Relaxed structures: BaBr2

In BaBr2, a fraction x of the Br atoms was replaced by Cl. Every composition used one cell of 9 atoms with 6 of these sites, and the atoms and the lattice relaxed.

BaBr2 (P-62m), relaxed in r2SCAN+D3(BJ)-ATM (our DFT code):
{"group": "P-62m", "cell": {"a": 8.505, "c": 4.847}, "sites": [["Ba", "1a", 0, 0, 0], ["Ba", "2d", "1/3", "2/3", 0.5], ["Br", "3f", 0, 0.4093, 0], ["Br", "3g", 0, 0.7434, 0.5]]}

BaBr2 (P-62m), relaxed in optB88-vdW (CP2K):
{"group": "P-62m", "cell": {"a": 8.581, "c": 4.905}, "sites": [["Ba", "1a", 0, 0, 0], ["Ba", "2d", "1/3", "2/3", 0.5], ["Br", "3f", 0, 0.4096, 0], ["Br", "3g", 0, 0.7438, 0.5]]}

Ba3Br5Cl (Amm2), relaxed in PBEsol (our DFT code):
{"group": "Amm2", "cell": {"a": 4.743, "b": 14.495, "c": 8.366}, "sites": [["Ba", "2a", 0, 0, 0.0057], ["Ba", "4e", 0.5, 0.1638, 0.4983], ["Br", "2b", 0.5, 0, 0.7442], ["Br", "4d", 0, 0.2042, 0.7954], ["Br", "4e", 0.5, 0.1295, 0.1275], ["Cl", "2a", 0, 0, 0.4076]]}

Ba3Br5Cl (Amm2), relaxed in r2SCAN+D3(BJ)-ATM (our DFT code):
{"group": "Amm2", "cell": {"a": 4.798, "b": 14.68, "c": 8.471}, "sites": [["Ba", "2a", 0, 0, 0.0055], ["Ba", "4e", 0.5, 0.1638, 0.4984], ["Br", "2b", 0.5, 0, 0.7436], ["Br", "4d", 0, 0.2043, 0.7952], ["Br", "4e", 0.5, 0.1293, 0.1279], ["Cl", "2a", 0, 0, 0.4079]]}

Ba3Br5Cl (Amm2), relaxed in optB88-vdW (CP2K):
{"group": "Amm2", "cell": {"a": 4.85, "b": 14.799, "c": 8.554}, "sites": [["Ba", "2a", 0, 0, 0.0059], ["Ba", "4e", 0.5, 0.1635, 0.498], ["Br", "2b", 0.5, 0, 0.7443], ["Br", "4d", 0, 0.2045, 0.7954], ["Br", "4e", 0.5, 0.1294, 0.1274], ["Cl", "2a", 0, 0, 0.408]]}

Ba3Br2Cl4 (Amm2), relaxed in PBEsol (our DFT code):
{"group": "Amm2", "cell": {"a": 4.65, "b": 14.482, "c": 8.082}, "sites": [["Ba", "2a", 0, 0, 0.0078], ["Ba", "4e", 0.5, 0.1595, 0.4846], ["Br", "4e", 0.5, 0.1317, 0.8708], ["Cl", "2a", 0, 0, 0.585], ["Cl", "2b", 0.5, 0, 0.2512], ["Cl", "4d", 0, 0.1933, 0.2226]]}

Ba3Br2Cl4 (Amm2), relaxed in r2SCAN+D3(BJ)-ATM (our DFT code):
{"group": "Amm2", "cell": {"a": 4.687, "b": 14.587, "c": 8.201}, "sites": [["Ba", "2a", 0, 0, 0.0101], ["Ba", "4e", 0.5, 0.1607, 0.4871], ["Br", "4e", 0.5, 0.1308, 0.8708], ["Cl", "2a", 0, 0, 0.5839], ["Cl", "2b", 0.5, 0, 0.254], ["Cl", "4d", 0, 0.1961, 0.2182]]}

Ba3Br2Cl4 (Amm2), relaxed in optB88-vdW (CP2K):
{"group": "Amm2", "cell": {"a": 4.731, "b": 14.693, "c": 8.274}, "sites": [["Ba", "2a", 0, 0, 0.011], ["Ba", "4e", 0.5, 0.1613, 0.4884], ["Br", "4e", 0.5, 0.1303, 0.8714], ["Cl", "2a", 0, 0, 0.5842], ["Cl", "2b", 0.5, 0, 0.2548], ["Cl", "4d", 0, 0.1978, 0.2152]]}

Ba3BrCl5 (Amm2), relaxed in PBEsol (our DFT code):
{"group": "Amm2", "cell": {"a": 4.62, "b": 13.762, "c": 8.247}, "sites": [["Ba", "2a", 0, 0, 0.99], ["Ba", "4e", 0.5, 0.1702, 0.5136], ["Br", "2b", 0.5, 0, 0.2586], ["Cl", "2a", 0, 0, 0.5964], ["Cl", "4d", 0, 0.2096, 0.1922], ["Cl", "4e", 0.5, 0.1283, 0.8717]]}

Ba3BrCl5 (Amm2), relaxed in r2SCAN+D3(BJ)-ATM (our DFT code):
{"group": "Amm2", "cell": {"a": 4.661, "b": 13.983, "c": 8.305}, "sites": [["Ba", "2a", 0, 0, 0.9892], ["Ba", "4e", 0.5, 0.1703, 0.5111], ["Br", "2b", 0.5, 0, 0.258], ["Cl", "2a", 0, 0, 0.5955], ["Cl", "4d", 0, 0.209, 0.1964], ["Cl", "4e", 0.5, 0.1284, 0.8712]]}

Ba3BrCl5 (Amm2), relaxed in optB88-vdW (CP2K):
{"group": "Amm2", "cell": {"a": 4.707, "b": 14.112, "c": 8.368}, "sites": [["Ba", "2a", 0, 0, 0.9888], ["Ba", "4e", 0.5, 0.1704, 0.5102], ["Br", "2b", 0.5, 0, 0.2572], ["Cl", "2a", 0, 0, 0.5944], ["Cl", "4d", 0, 0.2085, 0.1986], ["Cl", "4e", 0.5, 0.1281, 0.871]]}

BaCl2 (P-62m), relaxed in r2SCAN (our DFT code):
{"group": "P-62m", "cell": {"a": 8.105, "c": 4.658}, "sites": [["Ba", "1a", 0, 0, 0], ["Ba", "2d", "1/3", "2/3", 0.5], ["Cl", "3f", 0, 0.4107, 0], ["Cl", "3g", 0, 0.7437, 0.5]]}

BaCl2 (P-62m), relaxed in r2SCAN+D3(BJ)-ATM (our DFT code):
{"group": "P-62m", "cell": {"a": 8.072, "c": 4.63}, "sites": [["Ba", "1a", 0, 0, 0], ["Ba", "2d", "1/3", "2/3", 0.5], ["Cl", "3f", 0, 0.4108, 0], ["Cl", "3g", 0, 0.7437, 0.5]]}

BaCl2 (P-62m), relaxed in optB88-vdW (CP2K):
{"group": "P-62m", "cell": {"a": 8.14, "c": 4.68}, "sites": [["Ba", "1a", 0, 0, 0], ["Ba", "2d", "1/3", "2/3", 0.5], ["Cl", "3f", 0, 0.4112, 0], ["Cl", "3g", 0, 0.7441, 0.5]]}
